Relaxed structures from a DFT study of these cases:
- an O vacancy with 2 La in place of 2 Hf beside it near the interface of amorphous HfO2 on amorphous In2O3
- an O vacancy near the interface of amorphous HfO2 on amorphous In2O3

They can include metastable forms and reference structures, such as a clean host or a free molecule. Learned potentials proposed many of the starting structures, and made any amorphous part.

A periodic cell (Hf38In52La2O157), relaxed in r2SCAN:
249
Lattice="11 0 0 0 11 0 0 0 26.2338" pbc="T T T"
O 10.858 9.48 0.103
Hf 5.306 5.484 0.18
O 5.792 9.489 0.237
Hf 7.68 8.174 0.325
O 9.47 7.208 0.393
O 1.086 0.811 0.506
O 10.864 4.542 0.45
In 9.729 0.184 0.609
O 3.713 6.532 0.623
O 7.66 0.841 0.678
In 1.638 5.714 0.864
O 2.652 3.679 0.956
O 2.838 9.666 1.224
In 0.712 2.847 1.342
In 5.679 0.36 1.372
O 3.736 1.29 1.565
In 4.379 8.304 1.558
O 8.635 9.438 1.748
O 9.865 1.921 1.833
O 6.468 7.492 1.892
In 7.912 2.876 1.993
O 5.495 4.718 2.008
In 10.632 8.407 2.025
O 1.413 7.364 2.261
In 2.131 0.17 2.509
O 6.065 2.07 2.573
In 4.163 3.113 2.644
O 0.992 4.816 2.857
O 8.197 4.732 2.984
O 1.33 1.975 3.24
O 0.194 10.245 3.159
O 5.571 10.187 3.213
In 6.453 5.941 3.438
In 7.388 9.09 3.382
O 4.216 7.487 3.516
In 10.096 5.339 3.579
O 9.845 7.44 3.738
In 10.249 1.368 3.871
In 2.33 6.491 3.894
O 8.219 1.976 4.022
O 3.461 4.508 4.153
In 6.325 0.942 4.52
O 2.69 10.567 4.514
O 4.339 1.998 4.601
O 10.388 3.407 4.644
In 1.529 3.61 4.626
O 7.056 7.528 4.641
In 4.229 9.053 4.937
O 7.87 10.411 4.932
In 0.824 9.663 5.156
O 6.409 4.956 5.372
O 2.23 8.082 5.398
In 8.295 3.552 5.472
O 1.238 5.583 5.556
O 10.662 0.491 5.702
O 9.225 5.465 5.674
In 8.932 7.501 5.682
In 4.773 3.706 5.782
In 3.213 0.889 6.122
O 6.694 2.354 6.174
O 5.103 10.692 6.166
O 1.812 2.542 6.392
O 10.351 8.88 6.488
O 4.633 7.912 6.709
In 8.963 10.531 6.67
In 10.751 4.937 7.03
In 2.652 6.721 7.045
In 6.059 6.326 7.08
O 4.205 5.196 7.208
O 7.597 7.9 7.237
O 4.216 2.335 7.438
O 9.637 3.081 7.362
In 0.325 1.565 7.517
O 1.872 10.85 7.529
In 6.01 1.335 7.82
In 5.752 9.299 7.937
O 1.602 5.002 8.095
O 7.406 10.745 8.1
O 10.092 6.449 8.333
O 10.126 0.076 8.396
In 2.982 3.585 8.549
O 7.313 5.142 8.531
O 1.699 7.667 8.607
In 0.356 9.229 8.583
O 4.711 10.938 8.972
In 8.268 7.134 9.117
O 5.975 7.613 9.166
O 1.538 2.109 9.315
In 8.725 3.445 9.29
O 6.652 2.384 9.53
In 2.673 0.288 9.554
In 0.737 6.001 9.707
O 9.552 8.854 9.716
O 10.532 4.239 9.881
In 8.634 10.784 10.028
O 4.104 4.171 10.149
In 6.087 4.499 10.129
O 1.377 9.934 10.393
O 9.34 1.758 10.599
In 5.586 0.874 10.794
O 6.657 10.041 10.851
In 0.398 2.783 11.076
O 7.902 4.256 11.213
O 7.949 7.274 11.218
In 5.716 7.973 11.211
O 3.614 1.127 11.27
O 3.604 7.407 11.278
O 1.728 4.701 11.437
O 0.472 7.114 11.41
O 5.788 5.854 11.742
In 9.714 8.26 11.8
In 3.704 5.384 11.927
In 2.006 8.579 11.851
O 8.971 10.254 12.16
In 8.343 2.583 12.372
O 6.692 1.303 12.458
O 1.059 1.627 12.767
O 10.269 3.664 12.805
In 7.734 5.783 12.753
In 0.301 5.45 12.86
In 3.102 2.219 12.997
O 4.495 3.699 13.094
O 5.881 8.691 13.213
O 0.238 9.006 13.208
In 7.077 10.368 13.156
O 9.57 6.745 13.388
O 3.144 9.067 13.539
In 10.286 10.791 13.684
O 9.323 1.613 13.991
O 7.301 3.607 14.067
O 4.119 6.081 14.149
O 1.641 3.976 14.178
O 3.741 0.98 14.539
Hf 0.203 2.653 14.579
O 6.835 6.087 14.6
O 0.95 6.46 14.57
Hf 4.552 8.108 14.734
Hf 5.468 4.387 14.76
In 2.272 10.437 14.784
O 9.032 9.354 14.888
Hf 10.529 7.837 15.032
O 7.017 0.391 15.107
O 0.564 0.568 15.166
Hf 2.527 5.498 15.443
Hf 8.017 2.332 15.553
O 9.77 3.716 15.609
O 1.074 8.897 15.709
O 3.694 3.858 15.864
O 6.137 8.413 15.917
Hf 4.995 0.674 16.144
O 3.863 9.802 16.093
O 5.991 2.665 16.18
O 9.332 6.569 16.24
O 3.301 7.25 16.212
Hf 7.225 6.898 16.463
O 9.229 1.04 16.561
O 1.002 2.492 16.558
Hf 8.26 10.247 16.582
O 5.748 5.415 16.689
Hf 9.487 4.789 17.295
O 1.91 5.117 17.295
Hf 2.281 8.564 17.349
O 10.215 9.924 17.343
Hf 0.153 0.781 17.442
O 8.108 3.295 17.436
O 6.299 10.755 17.418
O 3.763 1.263 17.582
Hf 2.634 3.223 17.592
O 8.03 8.482 17.694
O 1.744 10.453 17.928
Hf 6.322 4.046 17.966
O 0.541 7.675 18.063
O 7.72 5.657 18.232
O 4.491 3.49 18.54
O 10.689 4.505 18.775
O 8.368 10.524 18.91
O 10.146 1.664 19.031
O 1.554 1.755 18.956
Hf 10.03 8.701 18.992
Hf 6.587 9.644 19.038
O 3.047 8.134 19.173
Hf 2.957 0.312 19.296
O 5.984 7.793 19.359
O 2.31 3.915 19.635
La 1.61 6.199 19.591
O 4.869 10.594 19.829
O 8.984 7.271 19.954
Hf 0.284 3.083 20.099
O 6.217 4.425 20.088
Hf 7.141 6.405 20.257
Hf 9.011 0.683 20.385
O 10.486 10.123 20.391
Hf 4.191 3.606 20.519
O 7.191 1.756 20.617
O 3.714 1.66 20.822
O 0.263 7.731 20.779
O 6.934 10.072 21.11
O 2.166 10.54 21.066
La 4.371 8.456 21.196
O 9.613 2.545 21.334
O 0.248 4.962 21.307
O 8.446 5.152 21.388
Hf 5.669 0.723 21.546
O 5.622 6.553 21.667
Hf 7.469 3.488 21.837
O 1.155 2.509 21.938
O 3.249 4.75 21.891
Hf 9.854 6.616 21.901
Hf 0.783 9.291 21.988
O 7.847 7.608 22.083
O 5.403 2.819 22.173
O 2.463 7.894 22.265
O 9.093 0.182 22.358
Hf 2.502 1.024 22.683
O 4.251 10.747 22.653
O 9.949 8.611 22.849
Hf 7.981 9.547 22.913
Hf 1.273 4.402 23.019
O 0.703 0.295 23.17
Hf 10.194 1.722 23.21
O 6.506 4.685 23.326
O 0.434 6.388 23.422
O 6.689 0.29 23.498
O 8.23 2.715 23.499
Hf 6.66 6.687 23.507
Hf 4.434 4.376 23.565
O 6.037 8.745 23.577
O 2.998 2.751 23.748
O 8.966 6.273 23.995
O 10.79 3.518 24.051
O 1.099 8.959 24.072
O 4.652 6.331 24.203
Hf 2.536 7.218 24.201
O 2.513 5.162 24.422
Hf 4.978 10.221 24.558
O 2.977 0.36 24.74
Hf 10.398 7.833 24.818
O 8.43 9.016 24.879
O 9.359 1.031 24.964
O 3.512 8.854 24.998
Hf 7.393 1.708 25.065
In 9.365 4.629 25.261
O 5.393 1.082 25.535
O 4.891 3.795 25.478
O 6.819 6.558 25.639
Hf 1.81 10.001 25.732
In 3.453 2.182 25.822
O 1.196 7.257 25.768
O 7.833 3.484 26.133

A periodic cell (Hf38In52La2O157, charge +2), relaxed in HSE06:
249
Lattice="11 0 0 0 11 0 0 0 26.2338" pbc="T T T"
O 10.835 9.429 0.045
O 5.79 9.418 0.203
O 9.441 7.057 0.287
Hf 7.636 8.081 0.294
O 10.968 4.521 0.437
Hf 5.405 5.495 0.369
O 1.057 0.76 0.501
In 9.81 0.193 0.586
O 3.741 6.489 0.583
O 7.725 0.736 0.665
In 1.697 5.695 0.851
O 2.687 3.628 0.99
O 2.835 9.653 1.131
In 5.724 0.308 1.362
In 0.747 2.828 1.359
O 3.773 1.241 1.572
In 4.331 8.271 1.566
O 6.343 7.196 1.699
O 8.621 9.239 1.739
O 9.879 1.909 1.853
In 7.937 2.869 2.036
In 10.662 8.363 2.028
O 5.536 4.605 2.128
O 1.457 7.342 2.213
In 2.125 0.133 2.473
O 6.119 1.987 2.567
In 4.179 3.042 2.69
O 8.284 4.783 2.841
O 1.022 4.821 2.876
O 0.199 10.204 3.102
O 1.348 1.954 3.23
O 5.593 10.127 3.153
In 7.431 9.177 3.411
In 6.559 5.88 3.461
O 4.163 7.532 3.514
In 10.127 5.31 3.609
O 10.025 7.41 3.801
In 10.266 1.429 3.897
In 2.302 6.492 3.904
O 8.237 2.071 4.076
O 3.473 4.477 4.168
O 7.198 7.522 4.502
O 2.652 10.582 4.511
In 6.336 0.986 4.552
O 4.388 2 4.626
In 1.56 3.608 4.63
O 10.435 3.416 4.684
In 4.164 9.059 4.948
O 7.858 10.496 4.927
In 0.777 9.645 5.101
O 6.431 4.975 5.412
O 2.19 8.09 5.397
In 8.328 3.536 5.605
O 1.284 5.574 5.588
O 10.661 0.492 5.684
O 9.241 5.441 5.669
In 8.978 7.472 5.691
In 4.779 3.738 5.795
In 3.21 0.895 6.134
O 6.704 2.353 6.231
O 5.055 10.674 6.152
O 1.812 2.529 6.379
O 10.322 8.921 6.466
O 4.612 7.923 6.703
In 8.959 10.556 6.665
In 10.779 4.963 7.042
In 6.029 6.342 7.149
In 2.637 6.753 7.06
O 4.191 5.221 7.217
O 7.583 7.862 7.179
O 4.207 2.374 7.439
O 9.655 3.126 7.415
In 0.339 1.586 7.523
O 1.876 10.914 7.6
In 5.992 1.392 7.894
In 5.707 9.349 7.916
O 1.593 5.049 8.149
O 7.384 10.77 8.069
O 10.077 6.484 8.287
O 10.111 0.126 8.379
In 2.993 3.641 8.555
O 7.292 5.157 8.595
O 1.67 7.722 8.599
In 0.375 9.313 8.596
O 4.703 10.986 9.004
In 8.273 7.193 9.087
O 5.979 7.677 9.132
O 1.528 2.193 9.338
In 8.71 3.509 9.338
In 2.669 0.379 9.599
O 6.63 2.396 9.606
In 0.693 6.099 9.71
O 9.569 8.889 9.685
O 10.471 4.376 9.928
In 8.623 10.825 9.986
O 4.08 4.232 10.166
In 6.066 4.504 10.184
O 1.381 10.009 10.431
O 9.338 1.831 10.613
O 6.686 10.034 10.836
In 5.594 0.833 10.87
In 0.382 2.941 11.066
O 7.957 7.329 11.181
In 5.708 8.017 11.182
O 3.626 1.168 11.322
O 7.865 4.286 11.288
O 3.606 7.454 11.262
O 0.478 7.194 11.437
O 1.687 4.784 11.509
O 5.771 5.916 11.735
In 9.712 8.311 11.798
In 2.025 8.622 11.835
In 3.683 5.447 11.932
O 9.055 10.325 12.046
In 8.298 2.609 12.404
O 6.757 1.215 12.488
O 1 1.657 12.697
In 7.719 5.887 12.721
O 10.27 3.736 12.847
In 0.266 5.558 12.937
In 3.082 2.273 13.014
O 4.457 3.756 13.103
In 10.538 0.076 13.249
O 5.851 8.721 13.194
In 7.218 10.289 13.191
O 0.214 9.12 13.254
O 9.543 6.831 13.389
O 3.135 9.115 13.522
O 9.308 1.625 13.981
O 7.22 3.53 14.134
O 1.638 3.994 14.213
O 4.048 6.134 14.176
O 3.66 1.067 14.591
Hf 0.157 2.726 14.569
O 6.803 6.05 14.569
O 0.828 6.498 14.718
Hf 4.544 8.147 14.707
O 8.717 9.296 14.657
Hf 5.43 4.389 14.778
In 2.26 10.486 14.761
O 6.92 0.418 15.123
O 0.535 0.623 15.081
Hf 10.467 8.083 15.071
Hf 2.473 5.553 15.499
Hf 7.977 2.285 15.576
O 9.728 3.698 15.64
O 1.199 8.908 15.667
O 3.661 3.904 15.917
O 6.181 8.429 15.871
O 3.864 9.819 16.048
Hf 4.952 0.707 16.164
O 5.954 2.655 16.259
O 9.313 6.597 16.303
O 3.349 7.243 16.33
Hf 7.21 6.864 16.412
Hf 8.099 10.145 16.416
O 9.156 0.9 16.546
O 0.942 2.505 16.591
O 5.772 5.404 16.7
O 10.06 9.499 16.843
Hf 0.105 0.827 17.32
Hf 9.471 4.78 17.304
O 1.849 5.097 17.349
Hf 2.33 8.672 17.309
O 6.233 10.727 17.422
O 8.097 3.289 17.451
Hf 2.626 3.19 17.632
O 3.738 1.208 17.663
O 7.895 8.411 17.771
O 1.579 10.539 17.793
Hf 6.307 4.027 17.985
O 0.657 7.793 18.195
O 7.72 5.665 18.263
O 4.467 3.504 18.567
Hf 9.871 8.678 18.709
O 8.467 10.475 18.749
O 10.65 4.426 18.817
O 10.137 1.56 19.026
O 1.543 1.718 18.969
Hf 6.606 9.696 19.041
O 3.159 8.994 19.159
Hf 2.913 0.133 19.312
La 1.357 6.078 19.541
O 5.99 7.881 19.49
O 2.274 3.907 19.661
O 9.455 7.141 20.008
O 4.966 10.619 19.973
Hf 0.288 2.962 20.096
O 6.238 4.414 20.1
Hf 7.208 6.404 20.237
O 10.435 9.899 20.223
Hf 8.957 0.61 20.352
Hf 4.163 3.551 20.544
O 7.212 1.759 20.576
O 3.693 1.612 20.841
O 7.212 10.21 21.037
La 4.374 8.441 21.205
O 1.994 10.66 21.204
O 9.604 2.454 21.311
O 0.248 4.953 21.356
O 8.434 5.139 21.398
O 1.045 7.819 21.388
Hf 5.703 0.732 21.567
O 5.626 6.519 21.551
Hf 7.434 3.475 21.81
O 3.227 4.623 21.948
O 2.3 7.376 21.945
O 1.107 2.472 22.001
Hf 9.874 6.494 22.018
O 7.843 7.585 21.972
Hf 0.347 9.795 22.1
O 5.412 2.76 22.167
O 9.468 10.983 22.297
Hf 2.562 1.034 22.743
O 4.278 10.732 22.657
O 9.901 8.486 22.833
Hf 7.985 9.493 22.892
Hf 1.296 4.361 23.06
Hf 10.189 1.814 23.238
O 6.462 4.664 23.28
O 0.757 0.391 23.448
O 8.204 2.617 23.437
Hf 6.602 6.663 23.412
O 6.036 8.746 23.424
O 6.773 0.227 23.481
O 0.409 6.312 23.533
Hf 4.421 4.389 23.625
O 2.998 2.755 23.821
O 8.937 6.211 23.939
O 4.544 6.416 23.925
O 1.125 8.92 23.915
O 10.743 3.561 24.072
Hf 2.487 7.171 24.165
O 2.506 5.145 24.478
Hf 5.005 10.195 24.555
O 3.079 0.349 24.786
Hf 10.401 7.799 24.818
O 3.498 8.838 24.843
O 8.401 8.927 24.843
O 9.378 1.001 24.936
Hf 7.442 1.689 25.095
In 9.387 4.73 25.387
O 5.46 1.065 25.53
O 4.928 3.87 25.536
O 6.757 6.526 25.5
Hf 1.807 9.979 25.644
O 1.247 7.308 25.758
In 3.54 2.188 25.865
O 7.904 3.449 26.146

A periodic cell (Hf38In52La2O157, charge +1, net moment 1 μB), relaxed in HSE06:
249
Lattice="11 0 0 0 11 0 0 0 26.2338" pbc="T T T"
O 10.848 9.453 0.032
O 5.783 9.438 0.223
Hf 5.354 5.526 0.256
Hf 7.652 8.102 0.332
O 10.942 4.53 0.441
O 9.485 7.141 0.372
O 1.063 0.782 0.489
In 9.807 0.192 0.589
O 3.701 6.509 0.603
O 7.724 0.754 0.673
In 1.676 5.71 0.86
O 2.673 3.639 0.976
O 2.822 9.669 1.122
In 0.743 2.826 1.329
In 5.721 0.328 1.36
O 3.772 1.258 1.569
In 4.306 8.282 1.559
O 6.309 7.271 1.718
O 9.879 1.918 1.844
O 8.617 9.297 1.767
In 7.937 2.876 2.008
O 5.51 4.65 2.044
In 10.646 8.364 2.009
O 1.452 7.37 2.219
In 2.116 0.148 2.454
O 6.111 2.027 2.554
In 4.184 3.082 2.654
O 1.012 4.849 2.876
O 8.259 4.78 2.853
O 0.188 10.222 3.091
O 1.339 1.969 3.219
O 5.591 10.193 3.187
In 6.519 5.895 3.414
In 7.401 9.188 3.417
O 4.149 7.562 3.523
In 10.109 5.322 3.591
O 10.031 7.421 3.806
In 10.265 1.438 3.885
In 2.292 6.515 3.901
O 8.233 2.067 4.062
O 3.47 4.497 4.15
In 6.326 1.001 4.533
O 7.192 7.516 4.488
O 2.635 10.598 4.505
O 4.376 2.017 4.613
In 1.557 3.621 4.609
O 10.427 3.43 4.673
O 7.836 10.497 4.944
In 4.146 9.082 4.953
In 0.759 9.652 5.081
O 6.413 4.989 5.382
O 2.175 8.108 5.404
In 8.316 3.55 5.575
O 1.291 5.582 5.59
O 10.654 0.504 5.678
O 9.232 5.45 5.664
In 8.967 7.483 5.675
In 4.769 3.749 5.779
In 3.195 0.913 6.122
O 6.696 2.367 6.22
O 5.033 10.688 6.168
O 1.8 2.546 6.367
O 10.314 8.931 6.464
O 4.605 7.933 6.701
In 8.953 10.568 6.663
In 10.774 4.969 7.027
In 6.026 6.351 7.125
In 2.631 6.76 7.056
O 4.187 5.23 7.208
O 7.577 7.864 7.17
O 4.197 2.387 7.432
O 9.651 3.136 7.411
In 0.332 1.599 7.516
O 1.868 10.933 7.601
In 5.983 1.401 7.882
In 5.695 9.362 7.916
O 1.584 5.054 8.147
O 7.375 10.78 8.068
O 10.069 6.479 8.286
O 10.104 0.138 8.376
In 2.989 3.652 8.552
O 7.286 5.166 8.589
O 1.661 7.728 8.593
In 0.374 9.326 8.586
O 4.695 0 9.009
In 8.267 7.201 9.078
O 5.976 7.69 9.127
O 1.521 2.206 9.336
In 8.708 3.518 9.336
In 2.663 0.396 9.601
O 6.621 2.405 9.597
In 0.683 6.103 9.706
O 9.568 8.896 9.675
O 10.464 4.382 9.945
In 8.617 10.834 9.985
O 4.075 4.248 10.161
In 6.061 4.511 10.178
O 1.381 10.014 10.423
O 9.33 1.842 10.611
O 6.682 10.043 10.828
In 5.589 0.845 10.87
In 0.378 2.942 11.074
O 7.958 7.336 11.173
In 5.7 8.028 11.175
O 3.62 1.188 11.324
O 7.856 4.287 11.291
O 3.598 7.458 11.258
O 0.476 7.197 11.433
O 1.688 4.787 11.514
O 5.769 5.928 11.722
In 9.711 8.318 11.793
In 2.019 8.629 11.833
In 3.684 5.452 11.941
O 9.058 10.332 12.038
In 8.298 2.613 12.414
O 6.761 1.214 12.483
O 0.992 1.652 12.698
In 7.713 5.898 12.713
O 10.269 3.741 12.855
In 0.268 5.562 12.939
In 3.076 2.286 13.03
O 4.474 3.754 13.094
O 5.846 8.725 13.183
O 0.214 9.116 13.247
In 7.219 10.289 13.191
In 10.529 0.065 13.274
O 9.541 6.832 13.382
O 3.132 9.124 13.514
O 9.314 1.625 13.987
O 7.226 3.5 14.149
O 1.655 3.978 14.204
O 4.046 6.132 14.171
O 3.668 1.066 14.591
Hf 0.161 2.727 14.573
O 6.807 6.024 14.562
O 8.722 9.31 14.631
O 0.823 6.474 14.735
Hf 4.536 8.15 14.707
Hf 5.441 4.367 14.783
In 2.265 10.486 14.772
O 6.927 0.411 15.127
O 0.543 0.628 15.091
Hf 10.457 8.073 15.076
Hf 2.486 5.543 15.509
Hf 7.993 2.269 15.598
O 9.737 3.688 15.657
O 1.193 8.903 15.658
O 6.187 8.412 15.842
O 3.673 3.886 15.905
O 3.869 9.814 16.04
Hf 4.956 0.694 16.173
O 5.97 2.641 16.275
O 9.301 6.579 16.292
O 3.347 7.251 16.317
Hf 7.207 6.845 16.415
Hf 8.092 10.123 16.417
O 9.177 0.867 16.55
O 0.961 2.523 16.589
O 5.774 5.385 16.699
O 10.031 9.407 16.82
Hf 0.13 0.859 17.337
Hf 9.481 4.781 17.326
Hf 2.297 8.647 17.319
O 1.921 5.108 17.377
O 6.228 10.696 17.419
O 8.117 3.27 17.471
Hf 2.644 3.192 17.647
O 3.739 1.196 17.663
O 7.863 8.395 17.753
O 1.569 10.527 17.785
Hf 6.328 4.016 17.995
O 0.653 7.741 18.206
O 7.72 5.646 18.262
O 4.488 3.491 18.567
Hf 9.867 8.649 18.71
O 8.457 10.453 18.735
O 10.691 4.454 18.813
O 10.13 1.589 19.014
O 1.542 1.711 18.96
Hf 6.599 9.659 19.047
O 3.147 8.975 19.149
Hf 2.921 0.103 19.314
O 5.986 7.843 19.52
La 1.497 6.117 19.643
O 2.301 3.886 19.675
O 4.97 10.619 19.949
O 9.284 7.166 19.971
Hf 0.298 2.985 20.098
O 6.257 4.396 20.11
O 10.432 9.935 20.174
Hf 8.969 0.6 20.33
Hf 7.218 6.393 20.269
Hf 4.194 3.519 20.548
O 7.223 1.744 20.567
O 3.706 1.587 20.842
O 7.205 10.185 21.039
O 0.617 7.765 21.212
O 1.998 10.627 21.192
O 9.614 2.449 21.309
O 0.279 4.934 21.338
La 4.399 8.425 21.283
O 8.475 5.131 21.409
Hf 5.713 0.714 21.555
O 5.662 6.484 21.65
Hf 7.484 3.459 21.806
O 1.118 2.446 21.995
O 3.269 4.581 21.951
Hf 9.915 6.547 21.998
O 7.873 7.578 22.014
Hf 0.348 9.709 22.048
O 2.59 7.297 22.091
O 5.443 2.744 22.168
O 9.484 10.963 22.266
Hf 2.56 1.002 22.738
O 4.293 10.715 22.656
O 9.878 8.518 22.923
Hf 7.983 9.488 22.916
Hf 1.32 4.357 23.05
Hf 10.218 1.768 23.225
O 6.533 4.618 23.311
O 8.242 2.593 23.435
O 6.78 0.218 23.475
O 0.773 0.348 23.451
O 0.415 6.284 23.531
Hf 6.688 6.62 23.474
O 6.04 8.711 23.455
Hf 4.473 4.34 23.619
O 3.023 2.722 23.811
O 1.146 8.885 23.907
O 8.967 6.213 23.971
O 10.787 3.515 24.073
O 4.688 6.3 24.182
Hf 2.54 7.152 24.153
O 2.544 5.124 24.453
Hf 5.017 10.181 24.564
O 3.093 0.331 24.78
Hf 10.424 7.784 24.844
O 9.382 0.963 24.925
O 3.521 8.822 24.864
O 8.359 8.935 24.877
Hf 7.45 1.668 25.081
In 9.407 4.661 25.323
O 5.468 1.052 25.523
O 4.94 3.81 25.536
O 6.876 6.483 25.572
Hf 1.807 9.969 25.609
O 1.24 7.29 25.752
In 3.53 2.173 25.856
O 7.933 3.418 26.122

A periodic cell (Hf38In52La2O157), relaxed in HSE06:
249
Lattice="11 0 0 0 11 0 0 0 26.2338" pbc="T T T"
O 10.867 9.478 0.109
Hf 5.285 5.511 0.174
O 5.778 9.494 0.251
O 9.473 7.218 0.426
Hf 7.68 8.166 0.356
O 1.09 0.821 0.503
O 10.882 4.509 0.455
In 9.74 0.172 0.622
O 3.688 6.55 0.617
O 7.678 0.814 0.69
In 1.628 5.703 0.891
O 2.655 3.681 0.952
O 2.823 9.697 1.2
In 0.728 2.825 1.328
In 5.688 0.38 1.376
O 3.748 1.314 1.571
In 4.34 8.315 1.55
O 9.88 1.898 1.845
O 8.634 9.417 1.782
O 6.427 7.492 1.886
In 7.942 2.868 1.993
O 5.486 4.743 2.005
In 10.639 8.403 2.036
O 1.42 7.367 2.249
In 2.136 0.18 2.503
O 6.088 2.094 2.563
In 4.183 3.133 2.64
O 8.236 4.742 2.93
O 0.999 4.838 2.873
O 1.333 1.984 3.231
O 0.209 10.242 3.156
O 5.589 10.245 3.213
In 6.521 5.926 3.407
In 7.359 9.13 3.395
O 4.158 7.579 3.514
In 10.106 5.33 3.586
O 9.935 7.419 3.771
In 10.266 1.396 3.88
In 2.313 6.524 3.901
O 8.238 2.009 4.032
O 3.459 4.521 4.143
In 6.333 0.977 4.509
O 2.669 10.593 4.52
O 4.357 2.032 4.596
In 1.544 3.625 4.616
O 7.129 7.517 4.583
O 10.409 3.418 4.652
O 7.85 10.438 4.943
In 4.185 9.085 4.96
In 0.807 9.671 5.144
O 6.414 4.975 5.356
O 2.209 8.1 5.419
In 8.319 3.546 5.503
O 1.266 5.586 5.573
O 10.654 0.495 5.695
O 9.236 5.454 5.677
In 8.955 7.489 5.671
In 4.774 3.741 5.764
In 3.215 0.922 6.108
O 6.703 2.37 6.165
O 5.081 10.717 6.152
O 1.799 2.539 6.368
O 10.338 8.895 6.477
O 4.646 7.94 6.704
In 8.963 10.537 6.662
In 10.765 4.941 7.032
In 2.643 6.728 7.046
In 6.058 6.338 7.068
O 4.206 5.231 7.184
O 7.602 7.864 7.213
O 4.219 2.375 7.415
O 9.651 3.093 7.373
In 0.338 1.559 7.513
O 1.884 10.882 7.53
In 6.003 1.345 7.786
In 5.755 9.317 7.929
O 1.604 5.003 8.111
O 7.404 10.752 8.078
O 10.079 6.427 8.34
O 10.131 0.075 8.384
In 2.987 3.594 8.547
O 7.298 5.154 8.538
O 1.665 7.663 8.585
In 0.357 9.244 8.589
O 4.716 10.956 8.934
In 8.263 7.138 9.103
O 5.99 7.653 9.163
O 1.553 2.119 9.309
In 8.732 3.441 9.296
In 2.684 0.296 9.539
O 6.649 2.389 9.492
In 0.719 6.007 9.708
O 9.555 8.863 9.716
O 10.53 4.236 9.883
In 8.638 10.778 10.03
O 4.11 4.187 10.133
In 6.089 4.496 10.12
O 1.418 9.924 10.372
O 9.322 1.749 10.589
In 5.619 0.871 10.735
O 6.663 10.045 10.819
In 0.427 2.821 11.074
O 3.661 1.107 11.232
O 7.889 4.236 11.212
O 7.959 7.261 11.203
In 5.708 7.965 11.203
O 3.603 7.408 11.298
O 1.729 4.733 11.433
O 0.468 7.121 11.406
O 5.79 5.856 11.723
In 9.705 8.254 11.794
In 1.993 8.578 11.849
In 3.705 5.39 11.915
O 8.929 10.229 12.185
O 6.676 1.303 12.422
In 8.342 2.568 12.363
O 1.151 1.732 12.737
In 7.741 5.774 12.724
O 10.269 3.671 12.792
In 0.327 5.45 12.879
In 3.185 2.173 12.953
O 4.466 3.727 13.086
In 7.021 10.381 13.128
O 5.834 8.711 13.19
O 0.191 9.005 13.198
O 9.579 6.719 13.373
O 3.096 9.086 13.53
In 10.186 10.732 13.767
O 9.319 1.608 13.967
O 7.27 3.55 14.056
O 1.587 4.05 14.229
O 4.126 6.086 14.195
O 3.745 0.992 14.549
Hf 0.21 2.658 14.538
O 6.884 6.029 14.581
O 0.995 6.496 14.563
Hf 4.519 8.123 14.734
Hf 5.468 4.375 14.762
In 2.261 10.47 14.778
O 9.012 9.3 14.926
Hf 10.537 7.807 15
O 7.01 0.363 15.098
O 0.549 0.582 15.094
Hf 8.014 2.316 15.544
Hf 2.537 5.486 15.482
O 9.754 3.685 15.607
O 1.046 8.918 15.681
O 3.696 3.837 15.864
O 6.13 8.355 15.882
O 3.882 9.802 16.026
Hf 5.002 0.663 16.156
O 5.997 2.648 16.192
O 9.366 6.539 16.253
O 3.288 7.267 16.27
Hf 7.241 6.871 16.435
O 9.211 1.004 16.534
O 1.002 2.483 16.538
Hf 8.249 10.219 16.602
O 5.77 5.397 16.671
Hf 9.489 4.75 17.294
O 1.947 5.08 17.34
Hf 2.25 8.64 17.304
Hf 0.138 0.797 17.421
O 8.105 3.273 17.436
O 10.206 9.907 17.37
O 6.299 10.708 17.416
O 3.81 1.232 17.628
Hf 2.647 3.135 17.601
O 8.003 8.449 17.699
O 1.756 10.571 17.677
Hf 6.328 4.038 17.968
O 0.618 7.697 18.128
O 7.722 5.641 18.227
O 4.486 3.526 18.536
O 10.709 4.47 18.771
O 8.367 10.484 18.927
O 10.118 1.634 19.033
O 1.541 1.659 18.953
Hf 10.029 8.694 19.006
O 3.097 8.905 19.144
Hf 6.582 9.621 19.054
Hf 2.96 0.089 19.278
O 5.946 7.786 19.416
O 2.292 3.84 19.63
La 1.537 6.082 19.563
O 4.953 10.634 19.884
O 8.986 7.261 19.968
Hf 0.3 3 20.089
O 6.227 4.411 20.094
Hf 7.139 6.391 20.279
Hf 9.004 0.653 20.407
O 10.496 10.089 20.399
Hf 4.181 3.539 20.509
O 7.214 1.749 20.639
O 3.731 1.601 20.811
O 0.292 7.692 20.787
O 6.979 10.066 21.132
O 2.122 10.583 21.141
O 9.639 2.498 21.343
O 0.277 4.933 21.269
La 4.439 8.508 21.292
O 8.457 5.139 21.392
Hf 5.68 0.727 21.55
O 5.629 6.558 21.696
Hf 7.475 3.48 21.848
O 1.156 2.477 21.947
O 3.265 4.725 21.854
Hf 9.862 6.604 21.913
Hf 0.792 9.258 22
O 7.863 7.582 22.109
O 5.411 2.81 22.168
O 2.5 7.911 22.26
O 9.135 0.15 22.377
Hf 2.517 1.017 22.691
O 4.279 10.737 22.671
O 9.959 8.585 22.859
Hf 7.991 9.536 22.929
Hf 1.288 4.388 22.996
Hf 10.218 1.702 23.227
O 0.743 0.3 23.293
O 6.518 4.679 23.322
O 0.453 6.37 23.38
O 6.716 0.258 23.538
O 8.243 2.69 23.499
Hf 4.44 4.383 23.548
Hf 6.674 6.677 23.534
O 6.029 8.735 23.564
O 3.017 2.761 23.744
O 10.806 3.514 24.039
O 9 6.243 24.027
O 1.096 8.922 24.084
O 4.674 6.326 24.23
Hf 2.527 7.219 24.207
O 2.54 5.166 24.365
Hf 4.995 10.227 24.583
O 3.036 0.381 24.761
Hf 10.393 7.81 24.837
O 8.421 8.973 24.889
O 9.381 1.022 24.984
O 3.496 8.868 24.99
Hf 7.423 1.688 25.077
In 9.396 4.59 25.265
O 4.899 3.816 25.47
O 5.422 1.095 25.552
O 6.831 6.55 25.656
O 1.168 7.18 25.749
Hf 1.806 10.045 25.7
In 3.492 2.206 25.822
O 7.879 3.454 26.139
